Relaxed point defects in V2SiC (P63/mmc)

Each is one defect in a periodic cell, named by the atoms that it adds and removes. Nearby atoms may have rearranged, and its site needn't be the most stable one. Unless it was free, the lattice is the bulk crystal's, which may come from another functional.

One V vacancy (C24Si24V47), relaxed in r2SCAN:
95
Lattice="-8.8402 -5.1039 0 8.8402 -5.1039 0 0 0 11.8881" pbc="T T T"
C -4.415 -7.654 -0.001
C -1.477 -7.654 0.001
C 1.477 -7.654 0.001
C 4.415 -7.654 -0.001
C -2.946 -5.109 -0.001
C 2.946 -5.109 -0.001
C -1.47 -2.548 -0.001
C 1.47 -2.548 -0.001
C 0 -0.005 0.001
V -1.472 -9.356 1.103
V 1.472 -9.356 1.103
V -2.95 -6.803 1.117
V 0 -6.807 1.103
V 2.95 -6.803 1.117
V -4.422 -4.252 1.106
V -1.473 -4.255 1.106
V 1.473 -4.255 1.106
V 4.422 -4.252 1.106
V -2.945 -1.7 1.106
V 0 -1.705 1.117
V 2.945 -1.7 1.106
Si 0 -8.506 2.98
Si -1.454 -5.958 2.975
Si 1.454 -5.958 2.975
Si -7.36 -5.936 2.975
Si -4.434 -5.946 2.971
Si 4.434 -5.946 2.971
Si 7.36 -5.936 2.975
Si -5.906 -3.418 2.975
Si -2.947 -3.403 2.972
Si 0 -3.419 2.971
Si 2.947 -3.403 2.972
Si 5.906 -3.418 2.975
V -5.899 -6.799 4.836
V -2.964 -6.795 4.815
V 2.964 -6.795 4.815
V 5.899 -6.799 4.836
V -4.428 -4.252 4.836
V -1.471 -4.261 4.836
V 1.471 -4.261 4.836
V 4.428 -4.252 4.836
V 0 -1.721 4.815
V -1.442 -9.339 4.877
V 1.442 -9.339 4.877
V 0 -6.841 4.877
C -4.428 -7.647 5.938
C 4.428 -7.647 5.938
C -2.958 -5.101 5.938
C 2.958 -5.101 5.938
C -1.47 -2.563 5.938
C 1.47 -2.563 5.938
C -1.492 -7.645 5.953
C 1.492 -7.645 5.953
C -5.912 -5.093 5.958
C 0 -5.126 5.958
C 5.912 -5.093 5.958
C 0 -0.021 5.953
V -2.938 -8.488 7.045
V 2.938 -8.488 7.045
V -1.485 -5.971 7.045
V 1.485 -5.971 7.045
V -2.947 -3.403 7.039
V 2.947 -3.403 7.039
V -1.453 -0.852 7.045
V 1.453 -0.852 7.045
V -4.427 -5.951 7.057
V 4.427 -5.951 7.057
V 0 -3.41 7.057
Si -1.381 -9.304 8.876
Si 1.381 -9.304 8.876
Si 0 -6.912 8.876
Si -2.924 -6.819 8.906
Si 2.924 -6.819 8.906
Si -1.479 -4.258 8.914
Si 1.479 -4.258 8.914
Si -4.422 -4.246 8.914
Si 4.422 -4.246 8.914
Si -2.94 -1.703 8.914
Si 0 -1.675 8.906
Si 2.94 -1.703 8.914
V 0 -8.506 10.785
V -7.366 -5.951 10.782
V -4.418 -5.956 10.775
V -1.469 -5.955 10.782
V 1.469 -5.955 10.782
V 4.418 -5.956 10.775
V 7.366 -5.951 10.782
V -5.896 -3.406 10.782
V -2.947 -3.403 10.782
V 0 -3.4 10.775
V 2.947 -3.403 10.782
V 5.896 -3.406 10.782
C -5.892 -5.105 11.884
C 0 -5.102 11.884
C 5.892 -5.105 11.884

One C vacancy (C23Si24V48), relaxed in r2SCAN:
95
Lattice="-8.8402 -5.1039 0 8.8402 -5.1039 0 0 0 11.8881" pbc="T T T"
C -1.471 -7.659 0
C 1.471 -7.659 0
C -5.898 -5.104 0
C -2.947 -5.104 0
C 0 -5.104 0
C 2.947 -5.104 0
C 5.898 -5.104 0
C -4.42 -2.552 0
C 4.42 -2.552 0
C -1.471 -2.548 0
C 1.471 -2.548 0
V -2.954 -6.8 1.108
V 0 -6.819 1.106
V 2.954 -6.8 1.108
V -1.474 -4.262 1.108
V 1.474 -4.262 1.108
V -7.339 -4.237 1.113
V -4.412 -4.25 1.108
V 4.412 -4.25 1.108
V 7.339 -4.237 1.113
V -2.935 -1.694 1.106
V 0 -1.734 1.113
V 2.935 -1.694 1.106
Si 0 -8.539 2.967
Si -4.43 -5.956 2.972
Si -1.467 -5.963 2.972
Si 1.467 -5.963 2.972
Si 4.43 -5.956 2.972
Si -5.905 -3.409 2.963
Si -2.943 -3.393 2.972
Si 0 -3.389 2.963
Si 2.943 -3.393 2.972
Si 5.905 -3.409 2.963
Si -1.445 -0.834 2.967
Si 1.445 -0.834 2.967
V -2.949 -6.805 4.833
V 0 -6.808 4.84
V 2.949 -6.805 4.833
V -7.367 -4.253 4.836
V -4.419 -4.252 4.833
V -1.473 -4.255 4.833
V 1.473 -4.255 4.833
V 4.419 -4.252 4.833
V 7.367 -4.253 4.836
V -2.944 -1.7 4.84
V 0 -1.701 4.836
V 2.944 -1.7 4.84
C -1.474 -7.655 5.944
C 1.474 -7.655 5.944
C -5.893 -5.104 5.944
C -2.947 -5.104 5.944
C 0 -5.104 5.944
C 2.947 -5.104 5.944
C 5.893 -5.104 5.944
C -4.42 -2.552 5.944
C -1.474 -2.552 5.944
C 1.474 -2.552 5.944
C 4.42 -2.552 5.944
C 0 0 5.944
V -5.896 -3.404 7.048
V 0 -3.4 7.048
V 5.896 -3.404 7.048
V 0 -8.507 7.052
V -4.419 -5.956 7.055
V -1.473 -5.953 7.055
V 1.473 -5.953 7.055
V 4.419 -5.956 7.055
V -2.949 -3.403 7.055
V 2.949 -3.403 7.055
V -1.473 -0.851 7.052
V 1.473 -0.851 7.052
Si -2.943 -6.815 8.916
Si 0 -6.819 8.925
Si 2.943 -6.815 8.916
Si -7.395 -4.27 8.921
Si -4.43 -4.251 8.916
Si 4.43 -4.251 8.916
Si 7.395 -4.27 8.921
Si -1.467 -4.245 8.916
Si 1.467 -4.245 8.916
Si -2.935 -1.694 8.925
Si 0 -1.668 8.921
Si 2.935 -1.694 8.925
V 0 -8.474 10.775
V -4.412 -5.958 10.78
V 4.412 -5.958 10.78
V -1.474 -5.946 10.78
V 1.474 -5.946 10.78
V -5.905 -3.409 10.782
V -2.954 -3.408 10.78
V 0 -3.389 10.782
V 2.954 -3.408 10.78
V 5.905 -3.409 10.782
V -1.501 -0.867 10.775
V 1.501 -0.867 10.775
